Relaxed point defects in SrTaO3 (Pm-3m)

Each is one defect in a periodic cell, named by the atoms that it adds and removes. Nearby atoms may have rearranged, and its site needn't be the most stable one. Unless it was free, the lattice is the bulk crystal's, which may come from another functional.

One interstitial O atom (O49Sr16Ta16), relaxed in r2SCAN with the lattice free:
81
Lattice="8.0218 8.0785 0 8.0218 0 8.0538 16.0436 16.157 -16.1075" pbc="T T T"
Sr 20.022 20.138 -16.039
O 19.998 18.162 -14.094
O 24.067 22.209 -13.921
Sr 20.024 20.135 -12.155
Sr 16.045 16.073 -11.953
O 16.045 14.086 -10.228
Ta 14.021 14.119 -10.067
O 18.042 16.14 -10.067
Ta 18.044 18.162 -10.062
O 20.05 18.162 -10.08
Ta 22.059 18.162 -10.084
O 22.047 20.178 -10.075
Ta 26.09 22.198 -10.067
O 28.078 22.201 -9.886
Sr 24.067 20.246 -8.224
O 14.214 14.117 -8.052
O 17.876 14.117 -8.052
O 22.181 18.162 -8.058
O 25.952 18.162 -8.058
Sr 8.023 8.078 -8.012
O 10.062 10.083 -8.049
Sr 12.068 12.06 -7.985
Sr 20.09 16.185 -7.985
O 20.056 14.122 -6.228
O 16.045 11.199 -6.061
O 24.067 17.046 -6.061
Ta 10.062 10.083 -6.046
O 12.092 10.083 -6.04
O 13.762 12.095 -6.041
Ta 14.034 14.095 -6.042
Ta 18.056 14.095 -6.042
Ta 22.056 14.149 -6.042
O 18.045 16.131 -6.043
O 21.784 16.149 -6.041
Ta 22.321 18.162 -6.048
Ta 25.812 18.162 -6.048
O 26.35 20.174 -6.041
O 16.045 14.114 -5.867
Sr 12.066 12.057 -4.101
Sr 20.087 16.188 -4.101
O 10.057 10.083 -4.043
O 14.181 10.083 -4.036
O 18.221 14.117 -4.029
O 21.891 14.127 -4.029
O 25.931 18.162 -4.036
Sr 16.045 12.172 -3.9
O 8.023 6.08 -2.175
O 10.043 8.067 -2.022
Ta 10.031 10.083 -2.031
O 12.04 10.083 -2.026
Ta 14.046 10.083 -2.008
O 14.048 12.104 -2.013
O 18.042 12.104 -2.013
Ta 18.069 14.125 -2.013
O 22.07 16.14 -2.013
O 16.045 10.083 -1.916
O 20.056 14.122 -1.832
Sr 8.023 7.999 -0.17
O 6.192 6.049 0.002
O 9.854 6.049 0.002
O 14.006 10.083 0.005
Sr 16.045 12.088 0.042
Sr 12 8.106 0.068
O 12.034 6.044 1.826
O 6.023 4.035 2.01
Ta 10.034 6.071 2.012
O 10.306 8.071 2.013
O 14.044 8.053 2.01
Ta 14.006 10.083 2.008
O 16.045 10.083 2.007
O 18.045 12.113 2.01
Sr 3.981 0.031 3.952
O 5.989 2.005 4.011
Sr 8.023 4.005 3.976
O 10.199 6.049 4.024
O 13.869 6.039 4.024
Sr 16.045 8.082 3.976
O 8.023 2.005 5.941
O 10.043 4.021 6.032
Ta 14.021 6.047 6.041
O 14.026 8.067 6.032
